Relaxed structures: amorphous Si67K17Na16 oxide

A learned potential made each cell by melting and quenching, and DFT then relaxed it at 0 K.

A cell of the glass, with its volume free (K7Na7O61Si27), relaxed in r2SCAN+rVV10:
102
Lattice="11.7166 0 0 0 11.7166 0 0 0 11.7166" pbc="T T T"
O 5.778 3.087 0.125
O 7.614 8.188 0.109
O 9.254 5.37 0.273
O 6.271 11.033 0.407
O 4.293 0.973 0.737
Si 4.291 2.617 0.721
K 1.626 5.461 0.669
O 8.561 0.485 1.036
O 11.678 1.568 1.284
Si 10.469 2.563 1.375
Si 5.394 0.099 1.574
Na 6.247 9.028 1.712
Si 9.949 5.437 1.779
O 10.883 4.081 1.922
O 10.846 6.704 1.971
O 4.78 7.394 2.21
O 6.474 1.131 2.274
O 4.147 2.847 2.343
O 9.254 2.267 2.466
Si 8.097 1.093 2.619
O 4.828 10.759 2.588
O 8.607 5.31 2.715
K 2.353 0.328 3.331
O 8.526 11.377 3.349
O 3.873 5.159 3.464
Si 4.798 6.515 3.516
Na 3.612 9.194 3.518
O 10.971 10.239 3.601
Si 4.168 3.598 3.733
Na 0.476 6.367 3.786
O 1.522 8.745 3.76
O 6.311 6.025 3.88
Si 7.834 5.585 4.076
O 7.716 1.726 4.318
Si 9.582 10.695 4.3
O 5.565 3.342 4.475
Si 0.224 9.198 4.469
O 3.017 2.991 4.72
K 10.471 2.677 4.791
O 4.154 7.307 4.821
O 10.962 7.901 4.804
O 8.555 6.732 4.931
O 8.807 9.368 4.877
O 7.938 4.26 5.025
Si 6.999 2.923 5.065
K 6.145 11.192 5.054
O 3.6 10.687 5.335
Si 9.463 7.955 5.356
O 11.283 4.925 5.564
O 10.013 11.62 5.609
O 1.769 6.343 5.781
O 0.29 9.957 5.954
Si 3.173 7.087 6.108
Si 2.81 2.903 6.339
Si 0.756 5.248 6.545
O 2.314 1.414 6.65
O 6.748 2.607 6.665
Si 11.03 10.977 6.743
O 2.895 8.519 6.807
Si 3.437 10.081 6.769
O 1.729 3.954 6.869
O 9.462 7.904 6.982
O 4.187 3.173 7.158
O 3.876 6.153 7.23
K 8.993 5.278 7.344
O 0.126 0.389 7.529
O 7.55 9.689 7.497
O 4.93 9.992 7.525
Si 5.707 3.373 7.667
O 6.113 4.944 7.716
O 6.045 7.548 7.686
O 10.121 10.262 7.903
O 2.46 10.836 7.85
Si 1.734 0.588 7.956
O 0.29 5.817 7.994
Si 8.999 9.094 7.974
Si 6.133 9.113 8.11
Si 5.191 6.239 8.215
O 5.724 2.776 9.168
O 1.787 1.29 9.35
Na 2.88 3.472 9.433
K 2.268 7.811 9.369
O 8.825 8.45 9.449
O 10.146 4.783 9.596
Si 0.017 5.436 9.604
O 4.78 6.266 9.729
O 6.282 9.218 9.724
O 0.955 4.283 10.134
O 7.802 3.881 10.315
K 10.788 0.434 10.357
O 0.101 6.802 10.423
Si 6.642 2.757 10.515
Si 7.711 9.066 10.531
O 7.296 1.276 10.567
O 8.359 10.59 10.68
Si 9.306 4.216 10.854
Na 1.255 2.338 11.261
O 9.887 2.854 11.542
Si 7.621 0.028 11.555
Na 10.126 7.589 11.631
O 3.151 3.35 11.673
Na 5.866 6.55 11.692

A cell of the glass, with its volume free (K6Na6O60Si27), relaxed in r2SCAN+rVV10:
99
Lattice="11.3878 0 0 0 11.3878 0 0 0 11.3878" pbc="T T T"
Na 6.626 5.657 0.289
Si 10.242 2.748 0.384
O 10.138 8.182 0.445
K 6.684 9.81 0.432
O 3.043 7.415 0.505
O 6.9 3.394 0.638
O 9.164 5.755 0.592
O 10.527 1.186 0.733
Na 5.143 2.069 0.975
O 2.949 2.176 1.274
O 9.637 3.443 1.719
O 11.082 10.244 1.683
Na 1.605 4.008 1.911
Si 10.003 9.019 1.864
Si 10.963 0.415 2.103
Si 9.284 5.026 2.053
Si 2.964 7.297 2.12
O 3.343 11.098 2.241
O 8.552 9.443 2.272
Si 2.62 1.165 2.443
O 1.506 6.643 2.362
O 1.013 0.963 2.547
O 4.095 6.169 2.509
O 5.584 9.573 2.684
O 10.722 5.433 2.765
Na 7.35 3.114 2.917
O 8.01 5.277 2.929
O 3.114 8.635 2.962
O 10.693 8.081 3.066
Si 4.125 9.958 3.119
Si 0.143 6.725 3.236
O 9.883 0.701 3.266
O 5.774 1.444 3.326
O 4.837 3.814 3.434
Na 7.283 10.993 3.542
Si 4.204 5.218 3.828
K 7.214 7.654 3.772
O 3.098 1.795 3.878
Si 4.651 2.268 4.063
O 2.677 5.003 4.388
O 4.07 10.41 4.708
O 0.594 6.619 4.804
Si 10.149 0.735 4.908
O 5.07 5.998 4.964
O 9.837 2.307 5.333
O 0.139 0.178 5.395
O 8.845 11.209 5.432
Si 1.863 5.886 5.501
O 4.628 2.503 5.693
K 10.904 9.114 5.742
O 6.55 10.658 5.834
O 5.252 8.408 5.925
Si 5.073 10.053 5.931
O 2.893 7.055 5.998
Si 4.522 6.998 6.119
O 7.072 1.743 6.17
Si 7.792 0.314 6.632
K 2.056 1.478 6.716
O 1.425 4.904 6.682
Si 5.822 2.557 6.768
Si 9.666 2.521 6.945
O 6.178 4.11 7.08
O 8.692 3.737 7.328
O 10.484 5.81 7.346
O 4.29 10.462 7.296
O 9.112 1.125 7.531
O 11.103 3.108 7.497
O 4.86 6.443 7.604
O 9.345 8.264 7.585
Si 0.174 4.659 7.71
Si 7.472 4.527 7.978
O 7.877 6.096 7.953
O 5.369 1.808 8.138
Si 9.393 6.78 8.101
O 7.156 11.179 8.146
Na 7.368 8.789 8.608
Si 4.077 10.067 8.875
Si 6.151 0.709 9.043
Si 4.413 7.087 8.999
O 4.922 8.617 9.067
O 0.65 4.891 9.228
O 2.783 6.947 9.314
O 2.591 10.042 9.33
O 2.118 2.67 9.486
O 7.169 4.062 9.5
O 9.865 6.729 9.677
K 0.567 8.506 9.679
O 5.064 11.095 9.734
Si 1.408 3.835 10.225
O 6.895 1.467 10.262
O 4.765 6.157 10.334
O 9.16 2.801 10.58
Si 7.527 2.952 10.65
K 1.779 0.569 10.812
Si 3.146 6.247 10.773
O 7.643 7.644 10.811
O 2.375 4.9 11.144
Si 9.114 7.119 11.075
O 0.279 3.434 11.386

A cell of the glass, with its volume free (K7Na7O61Si27), relaxed in r2SCAN+rVV10:
102
Lattice="11.5144 0 0 0 11.5144 0 0 0 11.5144" pbc="T T T"
O 0 10.203 0.166
Si 5.867 10.296 0.326
K 2.437 8.74 0.406
Si 7.203 1.625 0.515
O 11.18 3.492 0.464
O 4.174 3.861 0.555
O 6.851 0.008 0.752
Si 0.502 2.148 0.871
Si 10.163 9.678 0.977
Si 2.698 4.165 1.139
O 2.595 0.089 1.183
O 1.959 2.749 1.283
O 10.41 8.127 1.415
Si 11.09 6.655 1.525
O 5.346 9.292 1.488
O 1.182 6.951 1.797
O 7.519 2.299 1.899
O 0.257 1.131 2.112
O 9.616 10.49 2.211
Na 8.582 4.359 2.362
O 3.652 7.426 2.357
Si 1.616 0.184 2.511
O 2.753 4.965 2.526
O 10.43 5.685 2.561
Si 5 8.276 2.729
Si 2.345 6.544 2.881
O 6.268 7.325 3.016
Na 8.26 8.734 2.965
Na 8.018 0.427 3.081
O 1.199 10.299 3.076
O 2.423 1.158 3.538
O 6.971 10.257 3.937
O 4.534 9.223 3.961
O 7.307 5.024 4.09
Na 10.873 11.048 4.18
K 5.888 2.86 4.326
O 4.802 0.299 4.392
Si 6.993 6.561 4.361
O 1.911 6.719 4.376
Na 2.316 8.963 4.561
Si 5.561 10.367 4.601
O 8.227 7.46 4.815
Si 3.326 0.859 4.855
K 1.591 3.951 4.997
K 10.685 6.536 5.2
O 5.716 6.645 5.457
O 2.643 11.007 5.524
O 7.368 1.08 5.821
O 3.364 2.142 5.765
O 5.546 9.92 6.19
K 8.442 9.857 6.189
K 8.57 4.503 6.435
O 10.685 11.385 6.477
O 11.186 4.294 6.922
Si 5.532 6.381 7.012
Si 2.613 10.773 7.117
Si 7.055 1.153 7.347
O 5.519 4.756 7.299
O 2.533 9.163 7.356
O 4.076 6.899 7.532
O 1.519 0.239 7.72
O 5.794 2.202 7.703
Si 5.321 10.389 7.715
Si 11.39 0.428 7.762
O 9.465 6.693 7.771
O 3.993 11.35 7.774
O 6.761 6.916 7.897
Na 3.231 1.966 7.984
O 6.588 11.281 8.142
O 11.36 1.995 8.213
O 8.303 1.702 8.253
Si 11.066 3.594 8.323
Si 5.785 3.64 8.418
Si 3.501 8.217 8.353
Si 8.225 7.291 8.504
O 4.863 9.114 8.608
O 8.282 8.991 8.667
O 9.671 3.683 9.207
K 11.345 7.934 9.215
O 11.09 11.066 9.172
O 7.141 3.823 9.274
Na 2.832 5.48 9.358
Si 8.392 2.752 9.476
O 4.496 3.662 9.459
O 0.535 4.338 9.479
O 2.635 7.696 9.559
O 8.128 7.199 10.19
Si 8.04 8.847 10.295
O 2.04 10.925 10.271
Si 0.438 11.245 10.522
O 3.368 1.681 10.617
O 6.601 9.366 10.764
O 8.361 1.966 10.892
Si 4.506 2.818 10.884
O 0.419 1.265 11.035
Si 0.308 4.695 11.057
O 4.536 10.881 11.113
Si 3.152 0.166 11.193
O 5.878 2.117 11.192
O 9.136 9.553 11.214
O 11.081 6.077 11.437
O 1.895 4.939 11.468

A cell of the glass, with its volume free (K8Na6O61Si27), relaxed in r2SCAN+rVV10:
102
Lattice="11.6401 0 0 0 11.6401 0 0 0 11.6401" pbc="T T T"
O 9.356 2.028 0.254
O 5.832 10.083 0.263
Si 7.767 1.996 0.498
O 2.066 6.686 0.506
Si 5.436 8.701 0.892
O 3.788 8.643 1.049
O 7.253 0.629 1.187
O 4.605 2.537 1.28
O 7.22 3.223 1.389
K 2.643 4.132 1.73
Si 2.577 7.734 1.662
O 8.563 10.104 1.946
Na 10.454 0.352 2.134
Si 5.776 2.994 2.209
O 11.303 2.527 2.429
O 6.081 8.277 2.357
O 1.447 8.56 2.377
Si 7.499 11.166 2.426
O 5.567 4.511 2.829
O 3.346 6.719 2.756
K 2.918 10.884 2.994
O 6.03 10.74 3.077
K 8.834 7.867 3.442
O 6.065 2.045 3.51
O 8.176 0.465 3.625
Si 5.96 9.213 3.724
Si 11.339 3.144 3.851
O 10.368 4.493 4.149
Si 6.234 5.145 4.15
O 7.855 5.359 4.064
Si 4.046 7.233 4.116
O 4.364 8.833 4.167
O 1.257 3.678 4.262
Na 0.338 8.844 4.262
Si 7.329 1.594 4.414
O 5.449 6.496 4.467
O 8.363 2.819 4.597
O 0.712 10.891 4.615
Si 8.878 4.322 4.821
O 7.023 8.974 4.838
O 10.972 2.222 5.16
Na 0.583 5.762 5.211
O 2.211 1.288 5.262
O 3.043 6.689 5.3
O 6.072 4.125 5.41
Si 2.082 2.884 5.453
O 3.514 3.59 5.49
O 10.608 7.587 5.56
O 6.772 1.053 5.841
Si 1.287 0.001 5.852
Si 4.835 3.854 6.395
O 8.89 4.642 6.408
Si 11.43 2.197 6.719
O 1.182 3.099 6.815
O 2.251 10.78 6.847
Si 3.479 6.43 6.855
O 0.195 0.65 6.96
Si 5.804 1.075 7.134
Si 10.593 7.263 7.098
O 4.717 11.531 7.081
O 4.553 5.246 7.177
O 5.132 2.562 7.31
K 7.458 9.436 7.298
O 11.254 5.721 7.401
O 3.96 7.847 7.398
O 2.124 5.929 7.537
O 10.357 2.841 7.694
Si 9.147 3.908 7.836
O 9.261 7.354 8.014
O 0.255 7.931 7.993
Si 3.347 11.256 7.973
O 7.864 2.984 8.245
Si 0.8 6.401 8.319
O 6.696 0.714 8.457
O 2.934 0.811 8.907
Si 4.085 8.405 8.922
O 3.511 9.913 8.936
O 9.337 4.91 9.063
Si 7.747 1.695 9.216
O 5.663 8.432 9.172
K 0.551 10.723 9.288
Na 1.896 2.715 9.509
Si 9.027 6.504 9.464
O 9.112 0.927 9.555
O 7.385 6.47 9.652
O 1 6.04 9.862
O 3.26 7.402 9.892
Si 6.817 7.921 10.221
O 8.034 8.915 10.179
O 11.539 1.951 10.328
O 7.046 2.104 10.648
Si 2.467 6.159 10.649
O 3.131 4.731 10.675
O 9.928 6.833 10.704
Si 10.289 1.106 10.792
K 5.723 4.681 10.87
K 4.601 0.536 11.114
Na 7.916 10.718 11.27
O 10.462 11.276 11.389
K 10.822 4.401 11.491
O 5.986 7.467 11.569
Na 9.867 8.932 11.59

A cell of the glass, with its volume free (K6Na6O60Si27), relaxed in r2SCAN+rVV10:
99
Lattice="11.4347 0 0 0 11.4347 0 0 0 11.4347" pbc="T T T"
O 8.038 5.429 0.036
O 9.542 9.771 0.038
O 4.539 1.74 0.12
Si 4.951 6.871 0.292
O 9.958 7.25 0.388
O 6.475 3.329 0.543
O 10.473 3.401 0.65
O 1.158 6.074 0.601
O 2.471 0.352 0.816
O 8.615 1.535 0.828
O 0.526 9.138 0.771
Si 10.466 8.717 0.896
Si 6.995 4.753 1.034
O 5.714 5.731 1.119
O 4.557 7.974 1.431
Na 1.494 2.522 1.545
Si 9.96 2.1 1.583
O 11.14 1.093 1.778
Si 1.317 6.272 2.189
O 7.807 4.578 2.415
O 10.026 8.722 2.513
O 2.197 7.614 2.553
O 2.175 4.949 2.701
K 4.817 1.041 2.773
O 11.295 6.382 2.898
Si 3.799 7.761 2.859
K 1.265 10.639 2.857
O 9.409 2.573 3.065
Si 8.282 3.581 3.599
O 4.542 3.858 3.643
O 4.163 6.405 3.645
Si 10.305 7.511 3.566
O 4.165 9.022 3.758
Si 3.349 4.978 3.886
O 8.844 6.912 3.974
O 6.238 10.715 4.147
O 6.945 2.824 4.154
K 8.657 11.344 4.179
O 2.838 0.596 4.572
O 6.494 5.357 4.723
Si 5.767 3.839 4.786
O 8.893 4.496 4.827
Si 5.285 9.676 4.808
O 11.134 8.04 4.863
Si 8.027 5.89 4.964
O 2.76 4.904 5.336
O 1.733 9.715 5.421
O 6.029 8.342 5.507
Si 2.833 10.949 5.722
Na 3.007 2.512 6.012
Na 4.247 6.854 5.955
Si 0.411 8.975 5.999
O 4.291 10.231 5.986
O 5.25 3.397 6.196
O 7.943 6.679 6.377
O 8.299 9.293 6.433
O 10.775 10.121 6.371
Si 7.214 8.127 6.603
K 0.79 5.276 6.893
O 8.898 0.369 7.07
O 2.458 0.206 7.151
Si 9.36 10.306 7.178
O 0.794 8.029 7.26
K 6.33 1.383 7.507
O 3.126 6.867 7.795
O 2.093 3.067 7.951
Na 4.031 4.541 7.959
O 6.512 8.09 8.066
Na 10.704 1.235 8.245
Si 2.093 7.934 8.307
O 2.599 9.458 8.582
O 9.607 9.68 8.686
Si 2.21 11.066 8.66
O 0.785 11.387 9.236
Si 1.62 3.278 9.422
O 11.408 3.064 9.55
O 5.125 3.543 9.58
Si 6.996 8.126 9.606
O 3.383 0.238 9.675
O 8.362 7.25 9.703
O 1.839 4.844 9.823
O 1.491 7.44 9.778
O 9.051 0.357 9.993
O 8.902 2.94 10.027
O 7.356 9.657 10.03
O 10.183 5.283 10.106
Si 8.906 10.18 10.053
O 6.73 1.482 10.255
Si 10.258 3.708 10.482
O 5.844 7.576 10.589
Si 8.268 1.59 10.675
O 2.184 2.427 10.69
Si 5.628 2.642 10.737
Si 2.006 6.185 10.656
Si 9.154 6.346 10.784
Si 3.126 1.122 11.033
O 3.568 6.389 11.07
K 2.861 9.363 11.296
Na 0.262 11.283 11.384

A cell of the glass, with its volume free (K7Na7O61Si27), relaxed in r2SCAN+rVV10:
102
Lattice="11.495 0 0 0 11.495 0 0 0 11.495" pbc="T T T"
O 3.458 2.105 0.014
O 6.256 2.215 0.134
O 10.379 4.71 0.255
O 2.901 9.105 0.436
Na 6.526 0.096 0.646
O 7.925 4.183 0.647
O 5.495 9.117 0.736
Si 3.444 0.658 0.788
O 9.02 9.756 0.852
O 1.959 0.023 0.98
Na 0.443 3.016 0.994
Si 1.582 9.881 1.046
Si 5.427 6.082 1.119
O 3.882 6.377 1.137
Si 6.641 3.31 1.189
Na 3.051 4.264 1.27
Si 9.336 4.351 1.477
O 5.57 4.489 1.572
K 10.683 7.609 1.627
O 9.698 2.711 1.8
O 6.295 7.048 2.181
Si 5.914 8.633 2.209
O 8.545 0.29 2.344
O 4.11 0.799 2.266
O 1.228 9.24 2.429
Si 8.663 10.125 2.417
Na 2.75 7.622 2.532
O 7.199 2.608 2.604
Si 8.646 1.855 2.721
O 9.355 5.27 2.747
O 7.104 9.625 2.661
O 1.645 3.436 2.986
O 4.657 8.811 3.201
O 9.644 9.42 3.399
Si 3.913 0.549 3.863
O 9.095 2.048 4.269
Si 1.6 2.564 4.292
O 3.206 10.644 4.311
O 0.274 1.545 4.417
O 5.431 0.466 4.464
O 2.98 1.693 4.495
Si 3.94 9.19 4.62
K 0.42 9.98 4.698
K 7.906 4.396 4.831
Na 8.93 7.67 4.851
O 2.951 8.071 5.085
Si 10.349 1.69 5.221
O 7.596 10.757 5.463
Si 6.017 10.982 5.631
O 5.191 9.566 5.653
O 1.524 3.362 5.775
K 3.054 5.582 5.781
O 10.012 0.289 5.93
O 10.5 2.975 6.244
O 9.727 9.157 6.242
Si 9.004 10.533 6.323
O 8.699 5.989 6.702
O 5.597 0.184 7.039
Si 0.473 3.088 6.992
O 5.329 2.869 7.303
O 4.753 5.558 7.64
O 0.548 1.606 7.708
K 10.943 7.354 7.689
O 8.483 10.854 7.844
Si 5.689 1.455 8.013
Si 8.212 5.596 8.143
O 0.713 4.177 8.184
Si 5.464 4.282 8.207
Na 5.363 7.709 8.153
K 2.93 10.657 8.189
O 7.108 4.383 8.258
O 7.184 1.518 8.651
O 1.029 9.025 8.846
O 7.44 6.845 8.91
Si 8.385 0.481 8.956
O 9.681 1.45 9.041
Si 11.302 1.301 9.144
O 2.653 2.773 9.112
O 4.639 1.203 9.221
O 9.362 5.082 9.237
O 0.238 11.364 9.644
Si 1.362 3.63 9.658
O 4.964 3.788 9.726
O 4.418 9.002 9.715
O 9.965 9.415 9.837
Si 0.095 9.728 9.884
Si 3.993 2.499 9.991
Na 7.959 3.213 10.072
O 0.271 2.474 10.162
O 11.3 6.726 10.22
K 2.386 6.978 10.23
O 8.145 11.265 10.401
Si 10.085 5.821 10.549
Si 7.436 7.153 10.511
O 7.449 8.774 10.52
Si 8.702 9.755 10.772
O 1.747 4.518 10.878
O 6.162 6.411 11.168
O 8.822 6.695 11.207
Si 4.299 9.51 11.19
O 4.341 11.165 11.373
O 0.399 9.591 11.477
